Relaxed structures: Fm-3m ZrN(100) on F-43m InP(110)

9 cells of ZrN(100) on 4 of InP(110), with [01-2] along [1-1-1]; the film is strained by +4.9% and −1.1% in the plane and −0.5% along its normal. The learned potential PET-MAD placed the film on the substrate, for up to three pairs of terminations. DFT then relaxed up to 6 Å on each side of the interface, with the rest of the substrate held and the rest of the film rigid, and the same atoms of each slab alone.

The interface (44 In, 54 N, 44 P and 54 Zr atoms), relaxed in r2SCAN+rVV10:
196
Lattice="8.3241 5.886 0 -8.3241 5.886 0 0 0 50.4" pbc="T T F"
P -2.083 4.235 7.581
P 2.079 4.235 7.581
P -2.083 10.121 7.581
P 2.079 10.121 7.581
In -4.165 5.468 8.242
In -0.003 5.468 8.242
In 4.159 5.468 8.242
In -0.003 11.354 8.242
In -2.079 2.93 9.801
In 2.084 2.93 9.801
In -2.079 8.816 9.801
In 2.084 8.816 9.801
P 0.002 1.466 9.901
P -4.16 7.352 9.901
P 0.002 7.352 9.901
P 4.164 7.352 9.901
P -2.08 4.383 11.935
P 2.082 4.383 11.935
P -2.08 10.269 11.935
P 2.082 10.269 11.935
In -4.16 5.865 11.995
In 0.002 5.865 11.995
In 4.164 5.865 11.995
In 0.002 11.752 11.995
P 0 1.472 14.041
In -2.081 2.943 14.041
In 2.081 2.943 14.041
P -4.162 7.357 14.041
P 0 7.358 14.041
P 4.162 7.357 14.041
In -2.081 8.829 14.041
In 2.081 8.829 14.041
In 0 0 16.122
P -6.243 4.414 16.122
P -2.081 4.415 16.122
P 2.081 4.415 16.122
P 6.243 4.414 16.122
In -4.162 5.886 16.122
In 0 5.886 16.122
In 4.162 5.886 16.122
P 0 1.472 18.203
In -2.081 2.943 18.203
In 2.081 2.943 18.203
P -4.162 7.357 18.203
P 0 7.358 18.203
P 4.162 7.357 18.203
In -2.081 8.829 18.203
In 2.081 8.829 18.203
In 0 0 20.284
P -6.243 4.414 20.284
P -2.081 4.415 20.284
P 2.081 4.415 20.284
P 6.243 4.414 20.284
In -4.162 5.886 20.284
In 0 5.886 20.284
In 4.162 5.886 20.284
P 0 1.472 22.365
In -2.081 2.943 22.365
In 2.081 2.943 22.365
P -4.162 7.357 22.365
P 0 7.358 22.365
P 4.162 7.357 22.365
In -2.081 8.829 22.365
In 2.081 8.829 22.365
In -4.163 5.827 24.392
In 0.01 5.9 24.434
In 4.157 5.879 24.441
In 0.001 11.745 24.423
P -2.058 4.401 24.466
P 2.07 4.402 24.462
P -2.084 10.287 24.466
P 2.077 10.261 24.492
P -4.147 7.355 26.402
P -0.048 1.406 26.513
In 2.061 2.844 26.495
P 4.162 7.329 26.519
P 0.05 7.431 26.514
In -2.103 2.916 26.557
In -2.084 8.847 26.583
In 2.173 8.909 26.691
In 0.025 5.533 28.137
P 2.099 4.254 28.628
In -4.095 6.17 28.616
P -2.155 4.401 28.68
In 4.149 5.916 28.662
In 8.232 5.895 28.662
P -2.298 9.981 28.848
P 2.006 10.262 28.866
Zr 6.844 5.099 31.246
Zr -3.322 8.365 31.211
Zr -2.371 3.761 31.342
Zr 2.222 4.391 31.301
Zr -5.213 5.727 31.313
Zr 1.309 9.039 31.311
Zr 0.343 1.787 31.378
N 2.64 2.146 31.436
N 1.741 6.747 31.424
Zr 4.057 7.099 31.419
N -0.939 8.62 31.449
N -1.99 1.522 31.452
N -4.638 3.413 31.469
N -0.082 4.076 31.473
N 4.479 4.689 31.51
N -7.468 5.381 31.535
N -2.758 6.048 31.504
Zr -0.549 6.388 31.486
N -3.322 8.334 33.532
N 0.37 1.79 33.57
N -2.388 3.762 33.609
N 2.222 4.42 33.59
N 6.84 5.078 33.556
N -5.174 5.742 33.569
N -0.538 6.385 33.605
N 4.077 7.027 33.616
N 1.305 8.997 33.582
Zr -1.956 1.467 33.669
Zr 2.7 2.134 33.653
Zr -4.706 3.458 33.684
Zr -0.072 4.075 33.685
Zr 4.533 4.729 33.651
Zr -7.498 5.392 33.669
Zr -2.889 6.06 33.655
Zr 1.782 6.717 33.672
Zr -1.019 8.698 33.666
N -1.935 1.475 35.936
Zr 0.377 1.802 35.936
N 2.689 2.129 35.936
N -4.71 3.437 35.936
Zr -2.398 3.764 35.936
N -0.086 4.091 35.936
Zr 2.227 4.418 35.936
N 4.539 4.745 35.936
Zr 6.851 5.072 35.936
N -7.485 5.399 35.936
Zr -5.173 5.726 35.936
N -2.86 6.053 35.936
Zr -0.548 6.38 35.936
N 1.764 6.707 35.936
Zr 4.076 7.034 35.936
Zr -3.323 8.342 35.936
N -1.011 8.669 35.936
Zr 1.302 8.996 35.936
Zr -1.935 1.475 38.216
N 0.377 1.802 38.216
Zr 2.689 2.129 38.216
Zr -4.71 3.437 38.216
N -2.398 3.764 38.216
Zr -0.086 4.091 38.216
N 2.227 4.418 38.216
Zr 4.539 4.745 38.216
N 6.851 5.072 38.216
Zr -7.485 5.399 38.216
N -5.173 5.726 38.216
Zr -2.86 6.053 38.216
N -0.548 6.38 38.216
Zr 1.764 6.707 38.216
N 4.076 7.034 38.216
N -3.323 8.342 38.216
Zr -1.011 8.669 38.216
N 1.302 8.996 38.216
N -1.934 1.474 40.514
Zr 0.376 1.802 40.478
N 2.69 2.128 40.514
N -4.709 3.436 40.514
Zr -2.398 3.764 40.478
N -0.085 4.09 40.514
Zr 2.226 4.418 40.478
N 4.54 4.744 40.514
Zr 6.85 5.072 40.478
N -7.484 5.398 40.514
Zr -5.173 5.726 40.478
N -2.859 6.052 40.514
Zr -0.549 6.38 40.478
N 1.765 6.706 40.514
Zr 4.076 7.034 40.478
Zr -3.323 8.342 40.478
N -1.01 8.668 40.514
Zr 1.301 8.996 40.478
Zr -1.936 1.475 42.65
Zr 2.689 2.129 42.65
Zr -4.71 3.437 42.65
Zr -0.086 4.091 42.65
Zr 4.538 4.745 42.65
Zr -7.485 5.399 42.65
Zr -2.861 6.053 42.65
Zr 1.764 6.707 42.65
Zr -1.011 8.669 42.65
N 0.379 1.801 42.824
N -2.396 3.763 42.824
N 2.229 4.417 42.824
N 6.853 5.071 42.824
N -5.171 5.725 42.824
N -0.546 6.379 42.824
N 4.078 7.033 42.824
N -3.321 8.341 42.824
N 1.304 8.995 42.824

The strained slab of Fm-3m ZrN(100) alone (54 N and 54 Zr atoms), relaxed in r2SCAN+rVV10:
108
Lattice="8.3241 5.886 0 -8.3241 5.886 0 0 0 25.6" pbc="T T F"
N -1.928 1.475 7.087
N 2.696 2.129 7.087
N -4.704 3.437 7.087
N -0.079 4.091 7.087
N 4.545 4.745 7.087
N -7.478 5.399 7.087
N -2.853 6.053 7.087
N 1.771 6.707 7.087
N -1.004 8.669 7.087
Zr 0.383 1.802 7.237
Zr -2.391 3.764 7.237
Zr 2.234 4.418 7.237
Zr 6.857 5.072 7.237
Zr -5.166 5.727 7.237
Zr -0.542 6.381 7.237
Zr 4.082 7.035 7.237
Zr -3.317 8.342 7.237
Zr 1.309 8.997 7.237
Zr -1.929 1.476 9.416
N 0.384 1.802 9.368
Zr 2.696 2.13 9.416
Zr -4.703 3.437 9.416
N -2.391 3.764 9.368
Zr -0.079 4.092 9.415
N 2.233 4.419 9.368
Zr 4.545 4.746 9.416
N 6.858 5.072 9.368
Zr -7.478 5.4 9.416
N -5.166 5.727 9.368
Zr -2.854 6.053 9.416
N -0.542 6.381 9.368
Zr 1.771 6.707 9.416
N 4.083 7.035 9.368
N -3.316 8.342 9.368
Zr -1.004 8.67 9.416
N 1.308 8.997 9.368
N -1.929 1.476 11.661
Zr 0.384 1.803 11.661
N 2.696 2.13 11.661
N -4.703 3.438 11.661
Zr -2.391 3.765 11.661
N -0.079 4.092 11.661
Zr 2.233 4.419 11.661
N 4.546 4.746 11.661
Zr 6.858 5.073 11.661
N -7.478 5.4 11.661
Zr -5.166 5.727 11.661
N -2.854 6.054 11.661
Zr -0.541 6.381 11.661
N 1.771 6.708 11.661
Zr 4.083 7.035 11.661
Zr -3.316 8.343 11.661
N -1.004 8.67 11.661
Zr 1.308 8.997 11.661
Zr -1.929 1.476 13.94
N 0.384 1.803 13.94
Zr 2.696 2.13 13.94
Zr -4.703 3.438 13.94
N -2.391 3.765 13.94
Zr -0.079 4.092 13.94
N 2.233 4.419 13.94
Zr 4.546 4.746 13.94
N 6.858 5.073 13.94
Zr -7.478 5.4 13.94
N -5.166 5.727 13.94
Zr -2.854 6.054 13.94
N -0.541 6.381 13.94
Zr 1.771 6.708 13.94
N 4.083 7.035 13.94
N -3.316 8.343 13.94
Zr -1.004 8.67 13.94
N 1.308 8.997 13.94
N -1.928 1.475 16.238
Zr 0.383 1.803 16.202
N 2.697 2.129 16.238
N -4.702 3.437 16.238
Zr -2.392 3.765 16.202
N -0.078 4.091 16.238
Zr 2.233 4.419 16.202
N 4.547 4.745 16.238
Zr 6.857 5.073 16.202
N -7.477 5.399 16.238
Zr -5.166 5.727 16.202
N -2.853 6.053 16.238
Zr -0.542 6.381 16.202
N 1.772 6.707 16.238
Zr 4.083 7.035 16.202
Zr -3.317 8.343 16.202
N -1.003 8.669 16.238
Zr 1.308 8.997 16.202
Zr -1.929 1.476 18.374
Zr 2.696 2.13 18.374
Zr -4.704 3.438 18.374
Zr -0.079 4.092 18.374
Zr 4.545 4.746 18.374
Zr -7.478 5.4 18.374
Zr -2.854 6.054 18.374
Zr 1.771 6.708 18.374
Zr -1.004 8.67 18.374
N 0.386 1.802 18.548
N -2.389 3.764 18.548
N 2.235 4.418 18.548
N 6.86 5.072 18.548
N -5.164 5.726 18.548
N -0.539 6.38 18.548
N 4.085 7.034 18.548
N -3.314 8.342 18.548
N 1.31 8.996 18.548
